Relaxed surfaces of Cu3Zr4 (I4/mmm)

Miller indices refer to the conventional cell with roughly a = 3.2 Å, c = 24.2 Å. A slab's termination, or an adsorbate's site, needn't be the most stable one. Unless it was free, the lattice is the bulk crystal's, which may come from another functional.

A (001) slab (6 Cu and 8 Zr atoms, net moment 0.5 μB), relaxed in r2SCAN with the first 8 atoms held:
14
Lattice="3.239 0 0 0 3.239 0 0 0 37.6449" pbc="T T F"
Cu 1.619 1.619 12.448
Zr 0 0 14.141
Zr 1.619 1.619 16.297
Cu 0 0 17.99
Zr 1.619 1.619 19.655
Cu 0 0 21.297
Zr 1.619 1.619 22.938
Cu 0 0 24.604
Zr 0 0 7.563
Cu 1.619 1.619 9.096
Zr 0 0 10.78
Zr 1.619 1.619 26.296
Zr 0 0 28.456
Cu 1.619 1.619 30.003

A (001) slab (6 Cu and 8 Zr atoms), relaxed in r2SCAN:
14
Lattice="3.239 0 0 0 3.239 0 0 0 37.1539" pbc="T T F"
Zr 0 0 7.614
Cu 1.619 1.619 9.165
Zr 0 0 10.843
Cu 1.619 1.619 12.484
Zr 0 0 14.139
Cu 1.619 1.619 15.803
Zr 0 0 17.499
Zr 1.619 1.619 19.654
Cu 0 0 21.351
Zr 1.619 1.619 23.014
Cu 0 0 24.67
Zr 1.619 1.619 26.31
Cu 0 0 27.989
Zr 1.619 1.619 29.539

A (110) slab (30 Cu and 40 Zr atoms), relaxed in r2SCAN:
70
Lattice="4.5806 0 0 0 24.3107 0 0 0 24.1613" pbc="T T F"
Zr 0 1.645 7.413
Zr 2.29 10.51 7.413
Zr 2.29 13.8 7.413
Zr 0 22.666 7.413
Zr 0 4.931 7.634
Zr 2.29 7.224 7.634
Zr 2.29 17.086 7.634
Zr 0 19.38 7.634
Cu 2.29 0 7.709
Cu 2.29 3.283 7.718
Cu 0 8.872 7.718
Cu 0 12.155 7.709
Cu 0 15.439 7.718
Cu 2.29 21.027 7.718
Cu 0 0 9.559
Cu 2.29 12.155 9.559
Cu 0 3.218 9.7
Cu 2.29 8.938 9.7
Cu 2.29 15.373 9.7
Cu 0 21.093 9.7
Zr 2.29 1.639 9.823
Zr 2.29 5.015 9.819
Zr 0 7.141 9.819
Zr 0 10.516 9.823
Zr 0 13.794 9.823
Zr 0 17.17 9.819
Zr 2.29 19.296 9.819
Zr 2.29 22.672 9.823
Cu 2.29 0 12.081
Zr 0 1.589 12.081
Cu 2.29 3.267 12.081
Zr 0 4.957 12.081
Zr 2.29 7.199 12.081
Cu 0 8.889 12.081
Zr 2.29 10.567 12.081
Cu 0 12.155 12.081
Zr 2.29 13.744 12.081
Cu 0 15.422 12.081
Zr 2.29 17.112 12.081
Zr 0 19.354 12.081
Cu 2.29 21.044 12.081
Zr 0 22.722 12.081
Zr 2.29 1.639 14.339
Zr 2.29 5.015 14.342
Zr 0 7.141 14.342
Zr 0 10.516 14.339
Zr 0 13.794 14.339
Zr 0 17.17 14.342
Zr 2.29 19.296 14.342
Zr 2.29 22.672 14.339
Cu 0 3.218 14.461
Cu 2.29 8.938 14.461
Cu 2.29 15.373 14.461
Cu 0 21.093 14.461
Cu 0 0 14.603
Cu 2.29 12.155 14.603
Cu 2.29 3.283 16.443
Cu 0 8.872 16.443
Cu 0 15.439 16.443
Cu 2.29 21.027 16.443
Cu 2.29 0 16.452
Zr 0 4.931 16.527
Zr 2.29 7.224 16.527
Cu 0 12.155 16.452
Zr 2.29 17.086 16.527
Zr 0 19.38 16.527
Zr 0 1.645 16.749
Zr 2.29 10.51 16.749
Zr 2.29 13.8 16.749
Zr 0 22.666 16.749

A (107) slab (30 Cu and 40 Zr atoms), relaxed in r2SCAN with the first 14 atoms held:
70
Lattice="3.239 0 0 0 33.2426 0 0 0 24.7615" pbc="T T F"
Zr 0 14.754 12.237
Zr 1.619 31.376 12.237
Zr 0 10.09 12.316
Cu 1.619 12.412 12.268
Zr 1.619 26.711 12.316
Cu 0 29.034 12.268
Zr 0 5.48 12.446
Cu 1.619 7.785 12.381
Zr 1.619 22.101 12.446
Cu 0 24.406 12.381
Zr 0 0.815 12.524
Cu 1.619 3.157 12.494
Zr 1.619 17.436 12.524
Cu 0 19.778 12.494
Zr 0 14.478 7.504
Zr 1.619 31.1 7.504
Zr 1.619 2.543 7.594
Zr 0 9.922 7.633
Zr 0 19.164 7.594
Zr 1.619 26.543 7.633
Cu 0 0.155 7.759
Zr 0 5.263 7.788
Cu 1.619 16.776 7.759
Zr 1.619 21.884 7.788
Cu 1.619 12.221 7.859
Cu 0 28.842 7.859
Cu 1.619 7.627 7.993
Cu 0 24.249 7.993
Cu 1.619 14.58 9.699
Cu 0 31.202 9.699
Cu 1.619 9.975 9.821
Cu 0 26.596 9.821
Zr 1.619 0.333 9.927
Zr 0 16.955 9.927
Cu 1.619 5.36 10.015
Zr 0 12.283 10.005
Cu 0 21.981 10.015
Zr 1.619 28.904 10.005
Zr 0 7.694 10.128
Zr 1.619 24.315 10.128
Zr 0 3.024 10.164
Zr 1.619 19.645 10.164
Zr 0 7.876 14.634
Zr 0 12.546 14.598
Zr 1.619 24.497 14.634
Zr 1.619 29.167 14.598
Cu 1.619 10.21 14.747
Cu 0 26.831 14.747
Zr 0 3.287 14.757
Zr 1.619 15.236 14.834
Zr 1.619 19.908 14.757
Zr 0 31.857 14.834
Cu 1.619 5.595 14.941
Cu 0 22.216 14.941
Cu 1.619 0.989 15.062
Cu 0 17.61 15.062
Cu 1.619 7.942 16.768
Cu 0 24.564 16.768
Cu 1.619 3.348 16.902
Cu 0 19.97 16.902
Zr 0 10.307 16.973
Cu 0 15.415 17.003
Zr 1.619 26.928 16.973
Cu 1.619 32.036 17.003
Zr 0 5.648 17.129
Zr 1.619 22.269 17.129
Zr 1.619 13.027 17.168
Zr 0 29.648 17.168
Zr 0 1.091 17.258
Zr 1.619 17.712 17.258

A (101) slab (24 Cu and 32 Zr atoms), relaxed in r2SCAN with the first 20 atoms held:
56
Lattice="3.239 0 0 0 24.5255 0 0 0 27.3342" pbc="T T F"
Cu 0 2.423 11.584
Cu 1.619 14.685 11.584
Zr 0 6.238 12.092
Zr 1.619 18.501 12.092
Zr 0 9.566 12.536
Zr 1.619 21.829 12.536
Zr 1.619 0.557 12.969
Zr 0 12.82 12.969
Zr 1.619 3.886 13.413
Zr 0 16.149 13.413
Cu 1.619 7.701 13.921
Cu 0 19.964 13.921
Cu 1.619 10.979 14.358
Cu 0 23.242 14.358
Cu 0 1.995 14.795
Cu 1.619 14.258 14.795
Zr 0 5.81 15.303
Zr 1.619 18.073 15.303
Zr 0 9.139 15.747
Zr 1.619 21.401 15.747
Cu 1.619 8.813 7.713
Cu 0 21.076 7.713
Cu 1.619 11.604 8.065
Cu 0 23.867 8.065
Cu 0 3.077 8.492
Cu 1.619 15.34 8.492
Zr 0 6.679 8.822
Zr 1.619 18.942 8.822
Zr 0 9.979 9.483
Zr 1.619 22.242 9.483
Zr 1.619 1.063 9.608
Zr 0 13.326 9.608
Zr 1.619 4.411 10.194
Zr 0 16.674 10.194
Cu 1.619 7.954 10.699
Cu 0 20.217 10.699
Cu 1.619 11.596 11.149
Cu 0 23.859 11.149
Zr 1.619 0.12 16.147
Zr 0 12.383 16.147
Zr 1.619 3.48 16.592
Zr 0 15.742 16.592
Cu 1.619 7.154 17.249
Cu 0 19.417 17.249
Cu 1.619 10.648 17.605
Cu 0 22.911 17.605
Cu 0 1.553 17.894
Cu 1.619 13.816 17.894
Zr 0 5.29 18.528
Zr 1.619 17.553 18.528
Zr 0 8.792 18.798
Zr 1.619 21.055 18.798
Zr 0 12.034 19.353
Zr 1.619 24.297 19.353
Zr 1.619 2.864 19.693
Zr 0 15.127 19.693

A (105) slab (24 Cu and 32 Zr atoms), relaxed in r2SCAN with the first 22 atoms held:
56
Lattice="3.239 0 0 0 29.2111 0 0 0 25.3729" pbc="T T F"
Cu 0 2.752 10.757
Cu 1.619 17.358 10.757
Zr 1.619 0.468 11.182
Zr 0 15.074 11.182
Cu 1.619 12.81 11.619
Cu 0 27.415 11.619
Zr 0 10.546 12.057
Zr 1.619 25.152 12.057
Cu 1.619 8.262 12.482
Cu 0 22.867 12.482
Zr 0 5.956 12.891
Zr 1.619 20.561 12.891
Zr 1.619 3.263 13.043
Zr 0 17.868 13.043
Cu 0 0.957 13.453
Cu 1.619 15.562 13.453
Zr 0 13.278 13.877
Zr 1.619 27.883 13.877
Cu 1.619 11.014 14.315
Cu 0 25.62 14.315
Zr 0 8.75 14.753
Zr 1.619 23.356 14.753
Zr 1.619 6.929 7.736
Zr 0 9.593 7.691
Zr 0 21.534 7.736
Zr 1.619 24.199 7.691
Cu 0 4.627 8.288
Cu 1.619 19.233 8.288
Zr 1.619 2.304 8.511
Zr 0 16.909 8.511
Cu 0 0.077 9.068
Cu 1.619 14.682 9.068
Zr 0 12.341 9.317
Zr 1.619 26.947 9.317
Cu 1.619 10.04 9.85
Cu 0 24.645 9.85
Zr 0 7.725 10.23
Zr 1.619 22.331 10.23
Zr 1.619 5.074 10.4
Zr 0 19.68 10.4
Cu 1.619 6.495 15.169
Cu 0 21.101 15.169
Zr 0 4.114 15.547
Zr 1.619 18.719 15.547
Zr 1.619 1.447 15.75
Zr 0 16.053 15.75
Cu 1.619 13.687 15.978
Cu 0 28.293 15.978
Zr 0 11.427 16.56
Zr 1.619 26.033 16.56
Cu 1.619 9.11 16.878
Cu 0 23.716 16.878
Zr 0 6.865 17.381
Zr 1.619 21.471 17.381
Cu 1.619 4.544 17.643
Cu 0 19.15 17.643

A (103) slab (24 Cu and 32 Zr atoms), relaxed in r2SCAN with the first 20 atoms held:
56
Lattice="3.239 0 0 0 26.1807 0 0 0 26.4876" pbc="T T F"
Zr 1.619 4.041 11.211
Zr 0 17.131 11.211
Zr 0 9.763 11.754
Zr 1.619 22.853 11.754
Cu 0 1.869 12.087
Cu 1.619 14.959 12.087
Cu 1.619 7.615 12.64
Cu 0 20.706 12.64
Zr 0 12.811 12.972
Zr 1.619 25.901 12.972
Zr 0 5.443 13.515
Zr 1.619 18.533 13.515
Cu 1.619 10.686 13.867
Cu 0 23.776 13.867
Zr 1.619 2.839 14.219
Zr 0 15.929 14.219
Zr 0 8.561 14.762
Zr 1.619 21.651 14.762
Cu 0 0.667 15.094
Cu 1.619 13.757 15.094
Zr 0 7.935 7.682
Zr 1.619 21.025 7.682
Cu 0 0.005 7.925
Cu 1.619 13.096 7.925
Zr 1.619 5.34 8.262
Zr 0 18.431 8.262
Zr 0 10.939 8.767
Zr 1.619 24.029 8.767
Cu 0 3.133 9.187
Cu 1.619 16.223 9.187
Cu 1.619 8.768 9.707
Cu 0 21.858 9.707
Zr 1.619 0.935 9.884
Zr 0 14.026 9.884
Zr 0 6.611 10.559
Zr 1.619 19.701 10.559
Cu 1.619 11.92 10.882
Cu 0 25.01 10.882
Cu 1.619 6.566 15.691
Cu 0 19.656 15.691
Zr 0 11.587 15.972
Zr 1.619 24.678 15.972
Zr 0 4.273 16.455
Zr 1.619 17.363 16.455
Cu 1.619 9.243 16.854
Cu 0 22.334 16.854
Zr 1.619 1.705 17.236
Zr 0 14.795 17.236
Zr 0 7.264 17.905
Cu 1.619 12.552 17.918
Zr 1.619 20.355 17.905
Cu 0 25.642 17.918
Cu 1.619 4.894 18.473
Cu 0 17.984 18.473
Zr 0 10.366 18.751
Zr 1.619 23.456 18.751

A (112) slab (30 Cu and 40 Zr atoms), relaxed in r2SCAN:
70
Lattice="4.5806 0 0 0 24.7384 0 0 0 25.8542" pbc="T T F"
Zr 0 7.253 7.745
Zr 0 19.622 7.745
Zr 0 10.32 8.036
Zr 0 22.69 8.036
Cu 2.29 8.844 8.121
Cu 2.29 21.213 8.121
Cu 2.29 11.704 8.663
Cu 2.29 24.073 8.663
Zr 0 1.069 8.838
Zr 0 13.438 8.838
Cu 2.29 2.848 9.204
Cu 2.29 15.217 9.204
Zr 0 4.419 9.265
Zr 0 16.788 9.265
Zr 2.29 6.583 9.707
Zr 2.29 18.952 9.707
Cu 0 8.517 10.137
Cu 0 20.886 10.137
Zr 2.29 9.857 10.556
Cu 0 11.279 10.551
Zr 2.29 22.227 10.556
Cu 0 23.649 10.551
Zr 2.29 0.794 10.968
Zr 2.29 13.164 10.968
Cu 0 2.575 11.264
Cu 0 14.944 11.264
Zr 2.29 4.095 11.59
Zr 2.29 16.464 11.59
Zr 0 6.165 11.879
Zr 0 18.534 11.879
Cu 2.29 7.717 12.291
Cu 2.29 20.086 12.291
Zr 0 9.456 12.826
Zr 0 21.826 12.826
Cu 2.29 11.097 12.927
Cu 2.29 23.466 12.927
Zr 0 0.368 13.029
Zr 0 12.738 13.029
Cu 2.29 2.108 13.563
Cu 2.29 14.477 13.563
Zr 0 3.66 13.975
Zr 0 16.029 13.975
Zr 2.29 5.73 14.264
Zr 2.29 18.099 14.264
Cu 0 7.25 14.59
Cu 0 19.619 14.59
Zr 2.29 9.03 14.886
Zr 2.29 21.4 14.886
Cu 0 10.915 15.303
Zr 2.29 12.337 15.298
Cu 0 23.284 15.303
Zr 2.29 24.706 15.298
Cu 0 1.308 15.717
Cu 0 13.677 15.717
Zr 2.29 3.242 16.147
Zr 2.29 15.611 16.147
Zr 0 5.406 16.589
Cu 2.29 6.977 16.65
Zr 0 17.775 16.589
Cu 2.29 19.346 16.65
Zr 0 8.756 17.016
Zr 0 21.125 17.016
Cu 2.29 10.49 17.191
Cu 2.29 22.86 17.191
Cu 2.29 0.981 17.733
Cu 2.29 13.35 17.733
Zr 0 11.874 17.818
Zr 0 24.243 17.818
Zr 0 2.572 18.109
Zr 0 14.941 18.109

A (100) slab (24 Cu and 32 Zr atoms), relaxed in r2SCAN with the first 28 atoms held:
56
Lattice="3.239 0 0 0 24.3107 0 0 0 26.3365" pbc="T T F"
Cu 0 0 10.739
Cu 0 3.307 10.739
Zr 0 7.156 10.739
Zr 0 10.514 10.739
Zr 0 13.797 10.739
Zr 0 17.155 10.739
Cu 0 21.004 10.739
Zr 1.619 1.641 12.358
Zr 1.619 4.999 12.358
Cu 1.619 8.848 12.358
Cu 1.619 12.155 12.358
Cu 1.619 15.462 12.358
Zr 1.619 19.311 12.358
Zr 1.619 22.669 12.358
Cu 0 0 13.978
Cu 0 3.307 13.978
Zr 0 7.156 13.978
Zr 0 10.514 13.978
Zr 0 13.797 13.978
Zr 0 17.155 13.978
Cu 0 21.004 13.978
Zr 1.619 1.641 15.597
Zr 1.619 4.999 15.597
Cu 1.619 8.848 15.597
Cu 1.619 12.155 15.597
Cu 1.619 15.462 15.597
Zr 1.619 19.311 15.597
Zr 1.619 22.669 15.597
Cu 0 0 7.597
Cu 0 3.361 7.627
Zr 0 7.211 7.576
Zr 0 10.485 7.581
Zr 0 13.826 7.581
Zr 0 17.099 7.576
Cu 0 20.95 7.627
Zr 1.619 1.657 9.074
Zr 1.619 5.045 9.091
Cu 1.619 8.812 9.124
Cu 1.619 12.155 9.063
Cu 1.619 15.498 9.124
Zr 1.619 19.266 9.091
Zr 1.619 22.654 9.074
Cu 0 3.338 17.212
Zr 0 7.111 17.246
Zr 0 17.199 17.246
Cu 0 20.973 17.212
Cu 0 0 17.272
Zr 0 10.498 17.262
Zr 0 13.813 17.262
Cu 1.619 8.798 18.711
Cu 1.619 12.155 18.738
Cu 1.619 15.513 18.711
Zr 1.619 1.669 18.758
Zr 1.619 4.941 18.76
Zr 1.619 19.37 18.76
Zr 1.619 22.641 18.758
